Relaxed structures from a DFT study of Ti at the coincidence interface of Ir(111) with Ti-terminated TiN(111)

They can include metastable forms and reference structures, such as a clean host or a free molecule. Learned potentials proposed many of the starting structures, and made any amorphous part.

A slab (Ir95N39Ti53, net moment 8.3 μB), relaxed in r2SCAN with the first 42 atoms held:
187
Lattice="10.8748 0 0 -5.4374 9.4178 0 0 0 33.45" pbc="T T F"
N 9.21 0.513 12.511
N 1.273 1.18 12.511
N 4.221 1.892 12.548
N 7.12 2.71 12.548
N -0.82 3.412 12.482
N 2.065 4.091 12.491
N 4.962 4.812 12.548
N -2.931 5.579 12.491
N -0.003 6.277 12.458
N 2.887 7.002 12.482
N 5.82 7.72 12.511
N -2.076 8.417 12.482
N 0.857 9.162 12.491
Ti 2.953 0.66 13.664
Ti 5.983 1.402 13.664
Ti 8.821 2.228 13.664
Ti 0.802 2.857 13.676
Ti 3.657 3.531 13.664
Ti 6.663 4.481 13.664
Ti -1.256 5.127 13.667
Ti 1.619 5.767 13.667
Ti 4.529 6.525 13.664
Ti -3.367 7.29 13.676
Ti -0.372 7.937 13.667
Ti 2.556 8.684 13.676
Ti 5.435 9.417 13.651
Ir -0.034 1.551 15.805
Ir -1.351 3.859 15.848
Ir -0.003 6.277 15.814
Ir 2.764 6.319 15.848
Ir 4.106 8.614 15.805
Ir -4.081 8.667 15.805
Ir -1.423 8.653 15.848
Ir 8.103 1.493 15.865
Ir 2.675 1.649 15.865
Ir 1.406 3.979 15.853
Ir -2.698 6.206 15.853
Ir 5.525 6.271 15.865
Ir 1.283 8.647 15.853
Ir 5.364 1.596 15.988
Ir 6.804 3.847 15.988
Ir 4.135 3.97 15.988
Ti 2.924 0.725 6.503
Ti 5.852 1.449 6.508
Ti 8.779 2.172 6.503
Ti 0.834 2.896 6.502
Ti 3.762 3.62 6.508
Ti 6.687 4.344 6.508
Ti -1.259 5.068 6.503
Ti 1.672 5.795 6.503
Ti 4.598 6.518 6.503
Ti -3.351 7.243 6.502
Ti -0.424 7.97 6.503
Ti 2.506 8.693 6.502
Ti 5.434 9.417 6.499
N 4.599 0.241 7.615
N 7.526 0.969 7.614
N -0.419 1.69 7.61
N 2.51 2.411 7.615
N 5.434 3.138 7.619
N 8.36 3.863 7.615
N 0.416 4.585 7.61
N 3.343 5.31 7.615
N 6.267 6.034 7.614
N -1.678 6.76 7.61
N 1.253 7.486 7.61
N 4.178 8.21 7.61
N -3.768 8.931 7.61
Ti 9.199 0.485 8.817
Ti 1.254 1.204 8.817
Ti 4.184 1.93 8.829
Ti 7.106 2.66 8.829
Ti -0.842 3.381 8.82
Ti 2.087 4.098 8.818
Ti 5.013 4.825 8.829
Ti -2.935 5.557 8.818
Ti -0.003 6.277 8.812
Ti 2.925 6.998 8.82
Ti 5.85 7.725 8.817
Ti -2.091 8.452 8.819
Ti 0.839 9.177 8.818
N 2.929 0.716 10.066
N 5.856 1.452 10.076
N 8.783 2.179 10.066
N 0.841 2.892 10.06
N 3.763 3.615 10.076
N 6.683 4.346 10.075
N -1.259 5.07 10.055
N 1.67 5.793 10.054
N 4.589 6.518 10.066
N -3.356 7.239 10.06
N -0.421 7.968 10.054
N 2.506 8.7 10.06
N 5.434 9.416 10.063
Ti 4.613 0.234 11.319
Ti 7.543 0.978 11.312
Ti -0.409 1.694 11.296
Ti 2.509 2.391 11.312
Ti 8.361 3.878 11.318
Ti 0.423 4.585 11.31
Ti 3.329 5.301 11.319
Ti 6.251 6.043 11.312
Ti -1.68 6.753 11.309
Ti 1.249 7.491 11.309
Ti 4.169 8.217 11.296
Ti -3.768 8.919 11.296
Ti 5.434 3.138 11.352
Ir 1.344 0.803 18.113
Ir 9.502 0.763 18.112
Ir 0.005 3.151 18.119
Ir -1.344 5.479 18.134
Ir 6.834 5.472 18.149
Ir -2.714 7.832 18.116
Ir -0.026 7.838 18.135
Ir 2.699 7.849 18.117
Ir 5.457 7.848 18.113
Ir 4.032 0.782 18.153
Ir 6.756 0.759 18.151
Ir 5.436 3.137 18.193
Ir 8.175 3.102 18.155
Ir 2.714 3.181 18.151
Ir 1.357 5.516 18.153
Ir 4.096 5.53 18.155
Ir 8.152 0.004 20.342
Ir 9.522 2.338 20.344
Ir 1.359 2.351 20.339
Ir 0.006 4.703 20.348
Ir -1.372 7.056 20.341
Ir 1.354 7.074 20.347
Ir 4.082 7.08 20.341
Ir 6.795 7.06 20.341
Ir -2.738 9.412 20.344
Ir 5.436 9.416 20.332
Ir 6.796 2.344 20.373
Ir 4.07 2.353 20.364
Ir 2.725 4.725 20.357
Ir 5.446 4.713 20.364
Ir 8.162 4.692 20.352
Ir -0.023 9.417 20.353
Ir -1.346 3.927 22.544
Ir 1.358 8.617 22.544
Ir -0.006 1.567 22.579
Ir 2.717 1.567 22.581
Ir 5.438 1.568 22.588
Ir 8.154 1.567 22.588
Ir 1.357 3.92 22.569
Ir 4.061 3.932 22.552
Ir 6.797 3.918 22.587
Ir -2.722 6.273 22.572
Ir -0.004 6.278 22.563
Ir 2.718 6.281 22.57
Ir 5.436 6.277 22.58
Ir -4.083 8.632 22.58
Ir -1.361 8.633 22.572
Ir 4.074 8.636 22.579
Ir 1.358 0.786 24.788
Ir 4.087 0.788 24.789
Ir 6.795 0.807 24.836
Ir 9.505 0.788 24.793
Ir -0.007 3.145 24.767
Ir 2.723 3.146 24.767
Ir 5.458 3.125 24.838
Ir 8.134 3.123 24.837
Ir -1.356 5.48 24.764
Ir 1.357 5.494 24.788
Ir 4.072 5.485 24.768
Ir 6.797 5.479 24.788
Ir -2.717 7.842 24.785
Ir 0.006 7.847 24.764
Ir 5.432 7.846 24.789
Ir 2.705 7.85 24.767
Ir -0.016 4.696 26.946
Ir 2.734 4.699 26.946
Ir 1.358 7.081 26.945
Ir 2.724 0.002 26.958
Ir 10.869 0.001 26.961
Ir -1.331 2.333 26.954
Ir 4.049 2.333 26.955
Ir 1.36 2.356 26.963
Ti 6.795 2.352 27.034
Ir -2.724 4.739 26.953
Ir 5.439 4.743 26.953
Ir -1.359 7.058 26.959
Ir 4.073 7.061 26.962
Ir 6.794 7.053 26.958
Ir -0.032 9.403 26.952
Ir 2.748 9.404 26.955

A slab (Ir96N39Ti53, net moment 8.5 μB), relaxed in r2SCAN with the first 42 atoms held:
188
Lattice="10.8748 0 0 -5.4374 9.4178 0 0 0 33.45" pbc="T T F"
N 9.21 0.513 12.511
N 1.273 1.18 12.511
N 4.221 1.892 12.548
N 7.12 2.71 12.548
N -0.82 3.412 12.482
N 2.065 4.091 12.491
N 4.962 4.812 12.548
N -2.931 5.579 12.491
N -0.003 6.277 12.458
N 2.887 7.002 12.482
N 5.82 7.72 12.511
N -2.076 8.417 12.482
N 0.857 9.162 12.491
Ti 2.953 0.66 13.664
Ti 5.983 1.402 13.664
Ti 8.821 2.228 13.664
Ti 0.802 2.857 13.676
Ti 3.657 3.531 13.664
Ti 6.663 4.481 13.664
Ti -1.256 5.127 13.667
Ti 1.619 5.767 13.667
Ti 4.529 6.525 13.664
Ti -3.367 7.29 13.676
Ti -0.372 7.937 13.667
Ti 2.556 8.684 13.676
Ti 5.435 9.417 13.651
Ir -0.034 1.551 15.805
Ir -1.351 3.859 15.848
Ir -0.003 6.277 15.814
Ir 2.764 6.319 15.848
Ir 4.106 8.614 15.805
Ir -4.081 8.667 15.805
Ir -1.423 8.653 15.848
Ir 8.103 1.493 15.865
Ir 2.675 1.649 15.865
Ir 1.406 3.979 15.853
Ir -2.698 6.206 15.853
Ir 5.525 6.271 15.865
Ir 1.283 8.647 15.853
Ir 5.364 1.596 15.988
Ir 6.804 3.847 15.988
Ir 4.135 3.97 15.988
Ti 5.029 4.821 4.442
Ti 2.925 0.73 6.495
Ti 5.842 1.488 6.491
Ti 8.77 2.181 6.493
Ti 0.847 2.897 6.492
Ti 3.797 3.651 6.534
Ti 6.644 4.358 6.536
Ti -1.265 5.064 6.494
Ti 1.712 5.784 6.486
Ti 4.608 6.473 6.528
Ti -3.382 7.212 6.485
Ti -0.423 7.97 6.49
Ti 2.512 8.689 6.492
Ti 5.43 9.402 6.488
N 4.601 0.244 7.597
N 7.519 0.968 7.596
N -0.42 1.69 7.591
N 2.502 2.4 7.614
N 8.374 3.861 7.615
N 0.419 4.59 7.592
N -1.681 6.761 7.591
N 1.253 7.483 7.592
N 4.172 8.222 7.61
N -3.764 8.926 7.591
N 5.434 3.138 7.663
N 3.345 5.309 7.659
N 6.266 6.032 7.66
Ti 9.194 0.493 8.809
Ti 1.25 1.196 8.81
Ti 4.176 1.919 8.829
Ti 7.116 2.657 8.831
Ti -0.833 3.381 8.812
Ti 2.079 4.09 8.819
Ti -2.921 5.555 8.819
Ti 0 6.277 8.798
Ti 2.921 7.01 8.82
Ti 5.847 7.736 8.818
Ti -2.092 8.449 8.805
Ti 0.837 9.179 8.803
Ti 5.013 4.824 8.891
N -0.421 7.968 10.046
N 10.869 0 10.062
N 2.926 0.71 10.063
N 5.856 1.451 10.073
N 8.787 2.18 10.065
N 0.84 2.888 10.059
N 3.758 3.609 10.085
N 6.691 4.345 10.085
N -1.252 5.07 10.051
N 1.669 5.793 10.052
N 4.587 6.525 10.076
N -3.355 7.239 10.057
N 2.503 8.705 10.056
Ti 4.614 0.231 11.316
Ti 7.542 0.974 11.31
Ti -0.409 1.694 11.291
Ti 2.51 2.393 11.309
Ti 8.359 3.878 11.315
Ti 0.42 4.587 11.308
Ti 3.326 5.303 11.324
Ti 6.254 6.046 11.318
Ti -1.679 6.755 11.307
Ti 1.247 7.492 11.307
Ti 4.17 8.215 11.292
Ti -3.764 8.92 11.295
Ti 5.435 3.134 11.357
Ir 1.344 0.803 18.115
Ir 9.502 0.763 18.115
Ir 0.006 3.152 18.118
Ir -1.343 5.479 18.135
Ir 1.357 5.517 18.135
Ir -2.714 7.833 18.119
Ir -0.025 7.837 18.136
Ir 2.699 7.848 18.119
Ir 5.457 7.848 18.115
Ir 4.033 0.782 18.155
Ir 6.756 0.759 18.152
Ir 5.434 3.138 18.193
Ir 8.176 3.103 18.156
Ir 2.713 3.183 18.151
Ir 4.094 5.53 18.155
Ir 6.833 5.472 18.151
Ir 8.152 0 20.343
Ir -1.349 2.341 20.345
Ir 1.36 2.354 20.343
Ir 0.008 4.705 20.344
Ir -1.369 7.055 20.345
Ir 1.354 7.072 20.345
Ir 4.08 7.079 20.345
Ir 6.795 7.06 20.343
Ir -2.737 9.412 20.345
Ir 5.435 9.416 20.334
Ir 6.797 2.344 20.364
Ir 4.067 2.356 20.364
Ir -2.708 4.693 20.354
Ir 2.723 4.726 20.354
Ir 5.442 4.714 20.364
Ir -0.021 9.413 20.354
Ir -0.001 1.566 22.577
Ir 2.713 1.565 22.578
Ir 5.435 1.566 22.578
Ir 8.158 1.566 22.578
Ir -1.359 3.921 22.571
Ir 1.357 3.922 22.57
Ir 4.074 3.925 22.578
Ir 6.797 3.923 22.578
Ir -2.721 6.278 22.57
Ir -0.002 6.277 22.564
Ir 2.717 6.28 22.571
Ir 5.435 6.282 22.578
Ir -4.083 8.632 22.577
Ir -1.365 8.63 22.571
Ir 1.358 8.632 22.57
Ir 4.077 8.634 22.577
Ir 1.357 0.782 24.786
Ir 4.075 0.782 24.783
Ir 6.795 0.783 24.783
Ir 9.515 0.783 24.787
Ir 0 3.138 24.782
Ir 2.716 3.139 24.782
Ir 5.436 3.138 24.784
Ir 8.157 3.137 24.783
Ir -1.359 5.491 24.779
Ir 1.357 5.495 24.779
Ir 4.076 5.495 24.783
Ir 6.796 5.492 24.782
Ir -2.721 7.845 24.782
Ir -0.004 7.846 24.779
Ir 2.715 7.848 24.783
Ir 5.435 7.848 24.787
Ir 8.154 0.001 26.956
Ir -1.359 2.353 26.956
Ir 1.361 2.353 26.956
Ir 4.077 2.352 26.954
Ir 6.796 2.353 26.954
Ir 0.001 4.707 26.952
Ir 2.718 4.708 26.953
Ir 5.436 4.707 26.954
Ir 8.156 4.706 26.953
Ir -1.361 7.06 26.952
Ir 1.358 7.063 26.952
Ir 4.076 7.063 26.956
Ir 6.794 7.06 26.956
Ir -2.72 9.415 26.956
Ir -0.002 9.416 26.953
Ir 5.436 9.417 26.958

A slab (Ir96N39Ti53, net moment 4.1 μB), relaxed in r2SCAN with the first 42 atoms held:
188
Lattice="10.8748 0 0 -5.4374 9.4178 0 0 0 33.45" pbc="T T F"
N 9.21 0.513 12.511
N 1.273 1.18 12.511
N 4.221 1.892 12.548
N 7.12 2.71 12.548
N -0.82 3.412 12.482
N 2.065 4.091 12.491
N 4.962 4.812 12.548
N -2.931 5.579 12.491
N -0.003 6.277 12.458
N 2.887 7.002 12.482
N 5.82 7.72 12.511
N -2.076 8.417 12.482
N 0.857 9.162 12.491
Ti 2.953 0.66 13.664
Ti 5.983 1.402 13.664
Ti 8.821 2.228 13.664
Ti 0.802 2.857 13.676
Ti 3.657 3.531 13.664
Ti 6.663 4.481 13.664
Ti -1.256 5.127 13.667
Ti 1.619 5.767 13.667
Ti 4.529 6.525 13.664
Ti -3.367 7.29 13.676
Ti -0.372 7.937 13.667
Ti 2.556 8.684 13.676
Ti 5.435 9.417 13.651
Ir -0.034 1.551 15.805
Ir -1.351 3.859 15.848
Ir -0.003 6.277 15.814
Ir 2.764 6.319 15.848
Ir 4.106 8.614 15.805
Ir -4.081 8.667 15.805
Ir -1.423 8.653 15.848
Ir 8.103 1.493 15.865
Ir 2.675 1.649 15.865
Ir 1.406 3.979 15.853
Ir -2.698 6.206 15.853
Ir 5.525 6.271 15.865
Ir 1.283 8.647 15.853
Ir 5.364 1.596 15.988
Ir 6.804 3.847 15.988
Ir 4.135 3.97 15.988
Ti 5.02 4.81 4.446
Ti 2.926 0.73 6.494
Ti 5.84 1.49 6.485
Ti 8.767 2.184 6.493
Ti 0.851 2.898 6.492
Ti 3.794 3.65 6.542
Ti 6.645 4.357 6.542
Ti -1.265 5.065 6.494
Ti 1.714 5.784 6.481
Ti 4.609 6.474 6.535
Ti -3.381 7.211 6.48
Ti -0.423 7.97 6.487
Ti 2.51 8.689 6.493
Ti 5.428 9.399 6.49
N 4.601 0.242 7.596
N 7.52 0.968 7.595
N -0.419 1.689 7.589
N 2.502 2.399 7.614
N 8.375 3.861 7.615
N 0.419 4.59 7.591
N -1.68 6.761 7.591
N 1.252 7.484 7.591
N 4.171 8.222 7.609
N -3.765 8.926 7.59
N 5.434 3.138 7.666
N 3.345 5.309 7.661
N 6.266 6.033 7.661
Ti 9.197 0.491 8.809
Ti 1.25 1.198 8.809
Ti 4.176 1.918 8.831
Ti 7.116 2.656 8.832
Ti -0.835 3.379 8.812
Ti 2.079 4.091 8.821
Ti -2.921 5.554 8.82
Ti 0.002 6.277 8.796
Ti 2.92 7.011 8.822
Ti 5.847 7.735 8.82
Ti -2.094 8.448 8.804
Ti 0.837 9.181 8.802
Ti 5.013 4.824 8.89
N -0.421 7.968 10.045
N 10.869 0.001 10.062
N 2.926 0.71 10.063
N 5.856 1.45 10.072
N 8.787 2.18 10.065
N 0.839 2.888 10.059
N 3.758 3.609 10.086
N 6.691 4.345 10.085
N -1.252 5.07 10.051
N 1.669 5.794 10.051
N 4.587 6.525 10.076
N -3.355 7.239 10.057
N 2.503 8.706 10.056
Ti 4.614 0.231 11.316
Ti 7.542 0.974 11.31
Ti -0.409 1.695 11.291
Ti 2.509 2.393 11.309
Ti 8.359 3.877 11.316
Ti 0.42 4.587 11.307
Ti 3.326 5.303 11.324
Ti 6.255 6.046 11.318
Ti -1.679 6.755 11.307
Ti 1.247 7.491 11.306
Ti 4.17 8.215 11.294
Ti -3.764 8.92 11.294
Ti 5.435 3.134 11.358
Ir 1.344 0.803 18.115
Ir 9.502 0.763 18.115
Ir 0.006 3.152 18.118
Ir -1.343 5.479 18.135
Ir 1.357 5.517 18.135
Ir -2.714 7.833 18.119
Ir -0.025 7.837 18.136
Ir 2.699 7.848 18.119
Ir 5.457 7.848 18.115
Ir 4.033 0.782 18.155
Ir 6.756 0.759 18.152
Ir 5.434 3.138 18.193
Ir 8.176 3.103 18.156
Ir 2.713 3.183 18.151
Ir 4.094 5.53 18.155
Ir 6.833 5.472 18.151
Ir 8.152 0 20.343
Ir -1.349 2.341 20.345
Ir 1.36 2.354 20.343
Ir 0.008 4.705 20.344
Ir -1.369 7.055 20.345
Ir 1.354 7.072 20.345
Ir 4.08 7.079 20.345
Ir 6.795 7.06 20.343
Ir -2.737 9.412 20.345
Ir 5.435 9.417 20.334
Ir 6.797 2.344 20.364
Ir 4.067 2.356 20.364
Ir -2.708 4.693 20.354
Ir 2.723 4.726 20.354
Ir 5.442 4.714 20.364
Ir -0.021 9.413 20.354
Ir -0.001 1.566 22.577
Ir 2.713 1.566 22.578
Ir 5.435 1.566 22.578
Ir 8.158 1.566 22.578
Ir -1.359 3.921 22.571
Ir 1.357 3.922 22.57
Ir 4.074 3.925 22.578
Ir 6.797 3.923 22.578
Ir -2.721 6.278 22.57
Ir -0.002 6.277 22.564
Ir 2.717 6.281 22.571
Ir 5.435 6.282 22.578
Ir -4.083 8.632 22.577
Ir -1.365 8.631 22.571
Ir 1.358 8.632 22.57
Ir 4.077 8.634 22.577
Ir 1.357 0.782 24.786
Ir 4.075 0.782 24.783
Ir 6.795 0.783 24.783
Ir 9.515 0.783 24.787
Ir 0 3.138 24.782
Ir 2.716 3.139 24.782
Ir 5.436 3.138 24.784
Ir 8.157 3.137 24.783
Ir -1.359 5.491 24.78
Ir 1.357 5.495 24.779
Ir 4.076 5.495 24.783
Ir 6.796 5.493 24.782
Ir -2.721 7.845 24.782
Ir -0.004 7.846 24.779
Ir 2.715 7.849 24.783
Ir 5.435 7.848 24.787
Ir 8.154 0.001 26.956
Ir -1.359 2.353 26.956
Ir 1.361 2.353 26.956
Ir 4.077 2.353 26.954
Ir 6.795 2.353 26.954
Ir 0.001 4.707 26.952
Ir 2.718 4.708 26.953
Ir 5.436 4.707 26.954
Ir 8.156 4.706 26.953
Ir -1.361 7.06 26.952
Ir 1.358 7.063 26.952
Ir 4.076 7.063 26.956
Ir 6.794 7.06 26.955
Ir -2.72 9.415 26.956
Ir -0.003 9.417 26.953
Ir 5.436 9.417 26.958
